Relaxed structures: Pbam PbZrO3(001) on I41/a BaWO4(001)

1 cell of PbZrO3(001) on 2 of BaWO4(001), with [100] along [100]; the film is strained by −4.6% and −5.0% in the plane and +4.2% along its normal. The learned potential PET-MAD placed the film on the substrate, for up to three pairs of terminations. DFT then relaxed up to 6 Å on each side of the interface, with the rest of the substrate held and the rest of the film rigid, and the same atoms of each slab alone.

The strained slab of Pbam PbZrO3(001) alone (72 O, 24 Pb and 24 Zr atoms), relaxed in r2SCAN+rVV10:
120
Lattice="5.609 0 0 0 11.2181 0 0 0 38.4" pbc="T T F"
O 2.114 0.242 6.944
O 4.918 6.075 6.944
Zr 0.974 1.679 7.735
Zr 3.779 4.638 7.734
O 4.933 0.477 7.768
O 2.601 2.967 7.811
O 5.405 3.348 7.811
O 2.128 5.839 7.767
Zr 0.688 7.259 7.769
Zr 3.492 10.276 7.769
O 4.832 8.743 7.98
O 2.028 8.791 7.978
O 1.172 1.463 9.744
Pb 3.739 1.833 9.655
Pb 0.934 4.487 9.658
O 3.976 4.853 9.744
Pb 3.561 7.443 9.691
Pb 0.756 10.092 9.693
O 0.483 6.951 9.763
O 3.288 10.584 9.763
O 4.759 8.577 11.543
O 1.954 8.959 11.552
O 2.585 2.893 11.673
O 5.388 3.424 11.675
O 5.056 0.343 11.923
Zr 0.873 1.781 11.901
Zr 3.676 4.537 11.903
O 2.238 5.964 11.919
Zr 0.788 7.361 11.912
Zr 3.595 10.174 11.909
O 2.227 0.352 12.422
O 5.021 5.97 12.424
Pb 3.486 1.714 14.032
O 0.884 2.123 14.033
O 3.68 4.197 14.033
Pb 0.683 4.606 14.035
Pb 3.77 7.325 14.03
O 0.765 7.726 14.033
O 3.58 9.809 14.032
Pb 0.963 10.212 14.027
O 2.219 0.346 15.646
O 5.016 5.975 15.646
O 2.207 5.942 16.045
O 5.025 0.362 16.056
Zr 0.841 1.768 16.155
Zr 3.643 4.549 16.156
Zr 0.811 7.375 16.156
Zr 3.616 10.16 16.151
O 2.521 2.926 16.442
O 5.325 3.39 16.438
O 4.755 8.554 16.452
O 1.952 8.979 16.452
O 1.115 1.416 18.303
Pb 3.545 1.757 18.301
Pb 0.741 4.561 18.3
O 3.919 4.901 18.301
O 0.534 7.018 18.301
Pb 3.717 7.368 18.299
Pb 0.915 10.169 18.299
O 3.338 10.514 18.303
O 2.52 2.928 20.166
O 5.323 3.387 20.164
O 4.744 8.542 20.156
O 1.939 8.991 20.164
Zr 0.84 1.768 20.446
Zr 3.645 4.549 20.447
Zr 0.81 7.374 20.446
Zr 3.616 10.16 20.443
O 5.035 0.352 20.562
O 2.214 5.95 20.555
O 2.227 0.352 20.959
O 5.021 5.97 20.961
Pb 3.486 1.714 22.57
O 0.884 2.123 22.57
O 3.68 4.197 22.57
Pb 0.683 4.606 22.573
Pb 3.77 7.325 22.568
O 0.765 7.726 22.57
O 3.58 9.809 22.57
Pb 0.963 10.212 22.564
O 2.219 0.346 24.183
O 5.016 5.975 24.184
O 5.025 0.362 24.594
O 2.207 5.942 24.582
Zr 0.841 1.768 24.692
Zr 3.643 4.549 24.693
Zr 0.811 7.375 24.694
Zr 3.616 10.16 24.689
O 2.521 2.926 24.98
O 5.325 3.39 24.975
O 4.755 8.554 24.989
O 1.952 8.979 24.989
O 0.536 6.902 26.8
Pb 3.716 7.365 26.822
Pb 0.914 10.177 26.821
O 3.338 10.631 26.802
O 1.072 1.533 26.9
Pb 3.57 1.796 26.856
Pb 0.763 4.521 26.854
O 3.874 4.783 26.898
O 2.207 8.668 28.346
O 5.009 8.86 28.341
O 2.661 2.733 28.92
O 5.464 3.581 28.92
Zr 0.784 7.386 28.906
Zr 3.589 10.147 28.907
Zr 0.778 1.712 29.017
Zr 3.581 4.605 29.016
O 4.644 0.663 29.179
O 1.834 5.648 29.176
O 4.596 6.371 29.472
O 1.796 11.163 29.471
O 0.678 8.074 30.889
O 3.482 9.46 30.89
O 1.004 2.201 31.05
O 3.801 4.117 31.049
Pb 3.353 1.934 31.093
Pb 0.546 4.382 31.089
Pb 4.19 7.431 31.449
Pb 1.385 10.104 31.447

The interface (12 Ba, 120 O, 24 Pb, 12 W and 24 Zr atoms), relaxed in r2SCAN+rVV10:
192
Lattice="5.609 0 0 0 11.2181 0 0 0 57.6" pbc="T T F"
O 4.385 2.014 7.185
O 1.208 3.602 7.185
O 4.385 7.623 7.185
O 1.208 9.211 7.185
Ba 2.805 5.607 8.105
Ba 2.805 11.217 8.105
W 5.605 2.802 8.19
W 5.605 8.411 8.19
O 0.81 1.493 9.125
O 4.795 4.106 9.136
O 0.81 7.102 9.125
O 4.795 9.715 9.136
O 3.533 1.507 10.261
O 2.076 4.098 10.26
O 3.533 7.116 10.261
O 2.076 9.707 10.26
Ba 0.001 0 11.247
W 2.805 2.803 11.249
Ba 0.001 5.609 11.247
W 2.805 8.412 11.249
O 1.509 2.088 12.246
O 4.1 3.521 12.246
O 1.509 7.697 12.246
O 4.1 9.13 12.246
O 4.1 0.717 13.387
O 1.509 4.892 13.387
O 4.1 6.326 13.387
O 1.509 10.501 13.387
W 2.804 0 14.387
Ba 0 2.804 14.387
W 2.804 5.609 14.387
Ba 0 8.414 14.387
O 2.088 1.295 15.387
O 3.521 4.314 15.387
O 2.088 6.904 15.387
O 3.521 9.923 15.387
O 4.892 1.295 16.527
O 0.717 4.314 16.527
O 4.892 6.904 16.527
O 0.717 9.923 16.527
W 0 0 17.527
Ba 2.804 2.804 17.527
W 0 5.609 17.527
Ba 2.804 8.414 17.527
O 1.295 0.717 18.527
O 4.314 4.892 18.527
O 1.295 6.326 18.527
O 4.314 10.501 18.527
O 4.314 2.088 19.667
O 1.295 3.521 19.667
O 4.314 7.697 19.667
O 1.295 9.13 19.667
Ba 2.774 5.601 20.643
W 5.597 2.831 20.671
W 5.597 8.44 20.671
Ba 2.773 11.215 20.663
O 4.93 4.173 21.645
O 4.942 9.793 21.642
O 0.758 1.6 21.705
O 0.778 7.214 21.699
O 3.647 7.318 22.458
O 3.615 1.691 22.551
O 2.149 4.242 22.993
O 2.18 9.851 23.027
W 2.952 2.833 23.73
W 3 8.414 23.689
Ba 5.526 0.127 23.923
Ba 5.541 5.755 23.884
O 4.449 8.872 24.627
O 1.849 1.874 24.749
O 4.375 3.355 24.68
O 1.937 7.39 24.689
O 0.889 4.987 26.186
O 3.748 11.139 26.236
O 0.851 10.637 26.299
O 3.773 5.562 26.529
Zr 2.095 0.938 26.842
Zr 2.021 6.564 26.831
Zr 4.801 9.474 26.848
Zr 4.865 3.869 26.874
O 0.393 7.824 27.055
O 0.54 2.281 27.236
O 3.338 2.576 27.238
O 3.185 8.269 27.153
Pb 4.811 1.116 28.835
Pb 4.734 6.703 28.815
O 2.105 0.582 28.884
Pb 1.964 3.719 28.915
O 4.944 4.25 28.906
O 1.974 6.303 28.889
Pb 1.93 9.312 28.854
O 4.802 9.769 28.885
O 0.43 2.212 30.59
O 3.107 8.327 30.68
O 3.234 2.658 30.807
O 0.339 7.73 30.92
Zr 2.033 0.99 31.019
Zr 2.044 6.621 31.042
Zr 4.81 9.421 31.021
Zr 4.873 3.849 31.051
O 3.807 5.554 31.227
O 1.03 4.881 31.271
O 0.767 10.653 31.313
O 3.593 11.018 31.4
Pb 4.969 1.01 33.152
O 1.783 1.355 33.156
O 5.17 3.475 33.155
Pb 1.991 3.816 33.153
Pb 4.796 6.62 33.153
O 2.365 6.96 33.153
O 4.589 9.077 33.153
Pb 2.163 9.427 33.151
O 0.966 4.987 35.019
O 3.769 5.446 35.016
O 3.19 10.601 35.008
O 0.385 11.05 35.016
Zr 2.062 1.001 35.295
Zr 4.895 3.826 35.298
Zr 2.09 6.608 35.299
Zr 4.865 9.433 35.298
O 3.481 2.411 35.414
O 0.66 8.009 35.407
O 0.673 2.411 35.811
O 3.467 8.029 35.813
O 2.026 0.649 37.422
Pb 5.018 1.053 37.416
Pb 1.931 3.773 37.422
O 4.939 4.182 37.423
O 2.125 6.256 37.422
Pb 4.738 6.664 37.425
Pb 2.216 9.384 37.42
O 4.82 9.785 37.422
O 0.665 2.405 39.036
O 3.462 8.033 39.036
O 3.471 2.421 39.446
O 0.653 8.001 39.434
Zr 2.062 1 39.541
Zr 4.895 3.827 39.544
Zr 2.089 6.608 39.545
Zr 4.866 9.434 39.546
O 0.967 4.985 39.832
O 3.771 5.448 39.827
O 3.201 10.612 39.841
O 0.398 11.038 39.841
Pb 4.969 1.01 41.689
O 1.783 1.355 41.693
O 5.17 3.475 41.692
Pb 1.991 3.816 41.69
Pb 4.796 6.62 41.69
O 2.365 6.96 41.691
O 4.589 9.077 41.691
Pb 2.163 9.427 41.688
O 3.19 10.601 43.545
O 0.966 4.987 43.556
O 3.769 5.446 43.553
O 0.385 11.05 43.554
Zr 2.062 1.001 43.832
Zr 4.895 3.826 43.835
Zr 2.09 6.608 43.836
Zr 4.865 9.433 43.835
O 0.66 8.009 43.944
O 3.481 2.411 43.952
O 0.673 2.411 44.349
O 3.467 8.029 44.351
Pb 4.962 1.075 45.935
Pb 1.976 3.757 45.935
Pb 4.787 6.684 45.943
Pb 2.163 9.366 45.933
O 2.088 0.622 45.955
O 4.891 4.204 45.955
O 2.068 6.23 45.956
O 4.872 9.812 45.955
O 0.673 2.411 47.419
O 3.464 8.028 47.422
O 3.487 2.404 47.989
O 0.654 8.003 47.986
Zr 2.031 1.001 48.073
Zr 4.926 3.825 48.076
Zr 2.117 6.609 48.076
Zr 4.832 9.434 48.075
O 3.976 5.595 48.437
O 0.182 11.195 48.444
O 1.172 4.836 48.452
O 2.985 10.455 48.456
O 1.748 1.53 50.104
O 5.189 3.308 50.11
O 2.398 7.134 50.105
O 4.565 8.912 50.109
Pb 5.16 1.069 50.378
Pb 1.774 3.76 50.402
Pb 4.597 6.678 50.38
Pb 2.371 9.368 50.397

The strained slab of Pbam PbZrO3(001) alone (72 O, 24 Pb and 24 Zr atoms), relaxed in r2SCAN+rVV10:
120
Lattice="5.609 0 0 0 11.2181 0 0 0 38.4" pbc="T T F"
O 3.552 5.369 7.053
O 0.542 10.887 7.07
O 3.209 2.465 7.552
O 0.778 8.017 7.664
Zr 1.919 0.949 7.775
Zr 4.656 3.888 7.798
O 0.749 5.008 7.815
Zr 2.094 6.494 7.81
Zr 4.975 9.477 7.818
O 3.324 10.689 7.81
O 0.371 2.298 8.088
O 3.57 7.962 8.201
Pb 2.2 9.365 9.613
Pb 4.788 1.094 9.7
O 1.829 0.737 9.814
Pb 1.836 3.763 9.767
O 4.48 4.053 9.815
O 2.247 6.203 9.835
O 5.121 9.753 9.825
Pb 4.743 6.688 9.882
O 3.343 8.13 11.415
O 0.263 2.138 11.552
Zr 1.967 1.016 11.93
O 3.094 2.696 11.949
O 0.487 7.818 11.894
Zr 4.795 3.792 11.987
O 0.983 4.871 12.01
Zr 2.073 6.599 11.975
Zr 4.859 9.436 11.959
O 3.832 5.55 12.223
O 3.416 10.868 12.15
O 0.636 10.772 12.45
Pb 4.949 1.022 14.079
O 1.763 1.368 14.083
O 5.15 3.488 14.082
Pb 1.97 3.829 14.08
Pb 4.776 6.633 14.08
O 2.344 6.973 14.081
O 4.568 9.09 14.081
Pb 2.142 9.44 14.078
O 0.945 5 15.946
O 3.748 5.459 15.944
O 3.17 10.614 15.935
O 0.364 11.063 15.944
Zr 2.042 1.014 16.223
Zr 4.875 3.84 16.225
Zr 2.07 6.621 16.226
Zr 4.844 9.446 16.226
O 3.461 2.424 16.342
O 0.64 8.022 16.334
O 0.653 2.424 16.739
O 3.447 8.042 16.741
O 2.005 0.662 18.349
Pb 4.997 1.066 18.344
Pb 1.911 3.786 18.349
Pb 2.195 9.397 18.347
O 4.918 4.195 18.35
O 2.105 6.269 18.35
Pb 4.718 6.677 18.352
O 4.8 9.798 18.35
O 0.645 2.418 19.963
O 3.442 8.046 19.963
O 3.451 2.434 20.373
O 0.632 8.014 20.362
Zr 2.042 1.013 20.469
Zr 4.875 3.84 20.472
Zr 2.069 6.621 20.473
Zr 4.845 9.447 20.473
O 0.946 4.998 20.759
O 3.75 5.461 20.755
O 3.181 10.625 20.769
O 0.377 11.051 20.769
Pb 4.949 1.022 22.616
O 1.763 1.368 22.621
O 5.15 3.488 22.62
Pb 1.97 3.829 22.618
Pb 4.776 6.633 22.617
O 2.344 6.973 22.618
O 4.568 9.09 22.618
Pb 2.142 9.44 22.616
O 0.945 5 24.483
O 3.748 5.459 24.481
O 3.17 10.614 24.473
O 0.364 11.063 24.481
Zr 2.042 1.014 24.76
Zr 4.875 3.84 24.763
Zr 2.07 6.621 24.764
Zr 4.844 9.446 24.763
O 3.461 2.424 24.879
O 0.64 8.022 24.872
O 0.653 2.424 25.276
O 3.447 8.042 25.278
O 2.067 0.635 26.882
Pb 4.942 1.088 26.863
Pb 1.956 3.77 26.863
O 4.871 4.217 26.883
O 2.048 6.243 26.883
Pb 4.767 6.697 26.871
Pb 2.143 9.379 26.861
O 4.851 9.825 26.883
O 0.653 2.424 28.347
O 3.444 8.041 28.349
O 3.467 2.417 28.917
O 0.633 8.016 28.913
Zr 2.01 1.014 29
Zr 4.905 3.838 29.003
Zr 2.096 6.621 29.004
Zr 4.811 9.447 29.002
O 1.152 4.849 29.38
O 3.956 5.608 29.364
O 2.965 10.468 29.384
O 0.162 11.209 29.372
O 1.728 1.544 31.032
O 5.168 3.32 31.038
O 2.377 7.147 31.033
O 4.545 8.925 31.036
Pb 5.139 1.081 31.305
Pb 1.754 3.773 31.33
Pb 4.577 6.691 31.308
Pb 2.351 9.381 31.325

The interface (12 Ba, 120 O, 24 Pb, 12 W and 24 Zr atoms), relaxed in r2SCAN+rVV10:
192
Lattice="5.609 0 0 0 11.2181 0 0 0 57.6" pbc="T T F"
O 4.385 2.014 6.958
O 1.208 3.602 6.958
O 4.385 7.623 6.958
O 1.208 9.211 6.958
Ba 2.805 5.607 7.878
Ba 2.805 11.217 7.878
W 5.605 2.802 7.963
W 5.605 8.411 7.963
O 0.81 1.493 8.897
O 4.795 4.106 8.908
O 0.81 7.102 8.897
O 4.795 9.715 8.908
O 3.533 1.507 10.034
O 2.076 4.098 10.032
O 3.533 7.116 10.034
O 2.076 9.707 10.032
Ba 0.001 0 11.02
W 2.805 2.803 11.022
Ba 0.001 5.609 11.02
W 2.805 8.412 11.022
O 1.509 2.088 12.019
O 4.1 3.521 12.019
O 1.509 7.697 12.019
O 4.1 9.13 12.019
O 4.1 0.717 13.16
O 1.509 4.892 13.16
O 4.1 6.326 13.16
O 1.509 10.501 13.16
W 2.804 0 14.16
Ba 0 2.804 14.16
W 2.804 5.609 14.16
Ba 0 8.414 14.16
O 2.088 1.295 15.159
O 3.521 4.314 15.159
O 2.088 6.904 15.159
O 3.521 9.923 15.159
O 4.892 1.295 16.3
O 0.717 4.314 16.3
O 4.892 6.904 16.3
O 0.717 9.923 16.3
W 0 0 17.3
Ba 2.804 2.804 17.3
W 0 5.609 17.3
Ba 2.804 8.414 17.3
O 1.295 0.717 18.3
O 4.314 4.892 18.3
O 1.295 6.326 18.3
O 4.314 10.501 18.3
O 4.314 2.088 19.44
O 1.295 3.521 19.44
O 4.314 7.697 19.44
O 1.295 9.13 19.44
Ba 2.806 0.004 20.434
W 5.607 2.808 20.443
Ba 2.801 5.612 20.395
W -0.001 8.415 20.444
O 0.716 1.516 21.446
O 4.855 4.076 21.45
O 4.884 9.71 21.441
O 0.746 7.147 21.454
O 1.978 4.137 22.442
O 3.627 7.09 22.444
O 3.538 1.462 22.608
O 2.031 9.735 22.564
W 2.734 2.846 23.429
W 2.858 8.386 23.412
Ba 0.032 0.013 23.666
Ba 5.591 5.612 23.671
O 1.421 2.202 24.429
O 3.936 3.644 24.444
O 4.165 9.085 24.386
O 1.677 7.593 24.458
Pb 3.086 11.16 26.583
O 0.288 5.264 26.742
Pb 2.567 5.538 26.672
Pb 0.096 2.925 26.774
Pb 5.426 8.542 26.794
O 5.342 10.88 26.774
O 2.321 3.343 27.017
O 3.178 9.014 27.053
O 3.663 1.001 28.506
O 1.843 6.649 28.548
O 4.603 7.336 28.732
O 0.898 1.736 28.77
Zr 5.492 0.014 28.943
O 4.32 4.085 28.87
Zr 0.039 5.627 28.915
O 1.171 9.667 28.942
Zr 2.722 2.784 28.956
Zr 2.794 8.413 28.99
O 1.423 4.242 29.587
O 4.104 9.855 29.629
O 5.486 0.403 31.076
O 2.873 2.458 31.081
Pb 0.021 2.868 31.055
Pb 2.641 5.56 31.131
O 0.025 5.985 31.059
O 2.678 8.051 31.097
Pb 5.497 8.462 31.075
Pb 2.884 11.18 31.146
O 1.355 4.209 32.697
O 4.152 9.837 32.697
O 4.161 4.225 33.107
O 1.343 9.805 33.095
Zr 5.556 0.019 33.207
Zr 2.752 2.804 33.202
Zr 5.585 5.63 33.206
Zr 2.779 8.412 33.206
O 3.891 1.198 33.503
O 1.088 1.624 33.503
O 1.657 6.789 33.493
O 4.461 7.252 33.489
Pb 2.853 0.013 35.349
Pb 0.051 2.813 35.35
O 2.474 3.159 35.354
O 0.251 5.279 35.353
Pb 2.681 5.619 35.352
Pb 5.486 8.423 35.351
O 3.055 8.764 35.352
O 5.279 10.881 35.352
O 3.88 1.187 37.207
O 1.075 1.636 37.215
O 1.656 6.79 37.217
O 4.459 7.25 37.215
Zr 5.555 0.018 37.497
Zr 2.752 2.805 37.494
Zr 5.585 5.63 37.496
Zr 2.781 8.412 37.498
O 4.171 4.215 37.613
O 1.35 9.813 37.605
O 1.363 4.215 38.01
O 4.157 9.832 38.012
O 5.51 0.37 39.621
O 2.716 2.453 39.621
Pb 0.099 2.857 39.615
Pb 2.622 5.577 39.62
O 0.02 5.986 39.621
O 2.816 8.059 39.621
Pb 5.428 8.468 39.624
Pb 2.906 11.188 39.618
O 1.355 4.209 41.234
O 4.152 9.837 41.234
O 4.161 4.225 41.645
O 1.343 9.805 41.633
Zr 5.556 0.019 41.745
Zr 2.752 2.804 41.74
Zr 5.585 5.63 41.743
Zr 2.779 8.412 41.744
O 3.891 1.198 42.04
O 1.088 1.624 42.04
O 1.657 6.789 42.031
O 4.461 7.252 42.026
Pb 2.853 0.013 43.887
Pb 0.051 2.813 43.888
O 2.474 3.159 43.892
O 0.251 5.279 43.891
Pb 2.681 5.619 43.889
Pb 5.486 8.423 43.889
O 3.055 8.764 43.889
O 5.279 10.881 43.889
O 3.88 1.187 45.744
O 1.075 1.636 45.752
O 1.656 6.79 45.755
O 4.459 7.25 45.752
Zr 5.551 0.019 46.028
Zr 2.749 2.803 46.025
Zr 5.588 5.635 46.026
Zr 2.783 8.412 46.028
O 1.355 9.819 46.045
O 4.176 4.21 46.056
O 1.365 4.216 46.631
O 4.16 9.83 46.637
O 0.043 0.345 48.158
O 2.852 2.479 48.157
Pb 0.083 2.93 48.233
O 5.489 5.945 48.159
O 2.679 8.087 48.159
Pb 2.632 5.51 48.255
Pb 5.437 8.537 48.266
Pb 2.89 11.121 48.251
O 1.355 4.206 49.728
O 4.158 9.832 49.733
Zr 0.016 0.115 50.176
Zr 2.818 2.716 50.175
Zr 5.514 5.712 50.177
Zr 2.708 8.322 50.174
O 4.157 4.223 50.407
O 1.347 9.81 50.388
O 3.97 1.169 50.596
O 1.172 1.649 50.615
O 1.574 6.759 50.593
O 4.379 7.277 50.583

The strained slab of Pbam PbZrO3(001) alone (72 O, 24 Pb and 24 Zr atoms), relaxed in r2SCAN+rVV10:
120
Lattice="5.609 0 0 0 11.2181 0 0 0 38.4" pbc="T T F"
Pb 0.234 2.889 7.236
Pb 2.476 5.571 7.22
Pb 5.282 8.492 7.225
Pb 3.05 11.179 7.224
O 2.44 3.344 7.512
O 0.275 5.12 7.51
O 3.08 8.951 7.514
O 5.252 10.72 7.513
O 3.653 1.037 9.165
O 0.848 1.807 9.174
O 1.879 6.642 9.167
O 4.683 7.421 9.171
Zr 5.517 0.027 9.54
Zr 2.714 2.817 9.537
Zr 0.012 5.64 9.538
Zr 2.814 8.425 9.54
O 4.176 4.219 9.612
O 1.359 9.832 9.624
O 1.364 4.227 10.178
O 4.162 9.839 10.181
O 5.567 0.414 11.653
O 2.778 2.437 11.651
Pb 0.035 2.89 11.67
Pb 2.681 5.566 11.679
O 5.573 6.021 11.651
O 2.76 8.04 11.652
Pb 5.488 8.499 11.681
Pb 2.845 11.175 11.673
O 1.357 4.22 13.267
O 4.154 9.848 13.267
O 4.163 4.236 13.678
O 1.344 9.816 13.666
Zr 5.557 0.031 13.778
Zr 2.754 2.815 13.773
Zr 5.587 5.641 13.776
Zr 2.781 8.423 13.777
O 3.893 1.209 14.073
O 1.089 1.635 14.073
O 1.658 6.8 14.064
O 4.462 7.263 14.059
Pb 2.854 0.024 15.92
Pb 0.052 2.825 15.921
O 2.475 3.17 15.925
O 0.253 5.29 15.924
Pb 2.682 5.631 15.922
Pb 5.487 8.434 15.922
O 3.057 8.775 15.922
O 5.28 10.892 15.922
O 3.882 1.198 17.777
O 1.076 1.647 17.785
O 1.657 6.802 17.788
O 4.46 7.261 17.785
Zr 5.556 0.029 18.067
Zr 2.754 2.816 18.064
Zr 5.587 5.641 18.067
Zr 2.782 8.423 18.068
O 4.173 4.226 18.183
O 1.352 9.824 18.176
O 1.365 4.226 18.58
O 4.159 9.844 18.582
O 5.512 0.382 20.192
O 2.717 2.464 20.191
Pb 0.101 2.868 20.185
Pb 2.623 5.588 20.191
O 0.021 5.997 20.192
O 2.817 8.071 20.192
Pb 5.43 8.479 20.194
Pb 2.907 11.199 20.189
O 1.357 4.22 21.805
O 4.154 9.848 21.805
O 4.163 4.236 22.215
O 1.344 9.816 22.203
Zr 5.557 0.031 22.315
Zr 2.754 2.815 22.31
Zr 5.587 5.641 22.314
Zr 2.781 8.423 22.314
O 3.893 1.209 22.61
O 1.089 1.635 22.61
O 1.658 6.8 22.601
O 4.462 7.263 22.596
Pb 2.854 0.024 24.457
Pb 0.052 2.825 24.458
O 2.475 3.17 24.462
O 0.253 5.29 24.461
Pb 2.682 5.631 24.459
Pb 5.487 8.434 24.459
O 3.057 8.775 24.46
O 5.28 10.892 24.46
O 3.882 1.198 26.314
O 1.076 1.647 26.323
O 1.657 6.802 26.325
O 4.46 7.261 26.323
Zr 5.553 0.031 26.598
Zr 2.751 2.814 26.596
O 4.177 4.221 26.626
Zr 5.59 5.646 26.596
Zr 2.785 8.423 26.598
O 1.357 9.83 26.615
O 1.367 4.227 27.201
O 4.162 9.841 27.207
O 0.045 0.357 28.729
O 2.854 2.49 28.727
O 5.49 5.956 28.73
O 2.681 8.098 28.73
Pb 0.084 2.941 28.803
Pb 2.634 5.521 28.825
Pb 5.439 8.548 28.836
Pb 2.891 11.132 28.822
O 1.357 4.217 30.298
O 4.159 9.844 30.303
Zr 0.017 0.126 30.746
Zr 2.819 2.727 30.746
Zr 5.516 5.723 30.747
Zr 2.709 8.333 30.744
O 4.159 4.235 30.978
O 1.349 9.822 30.958
O 3.972 1.18 31.167
O 1.173 1.66 31.185
O 1.575 6.771 31.164
O 4.38 7.288 31.153
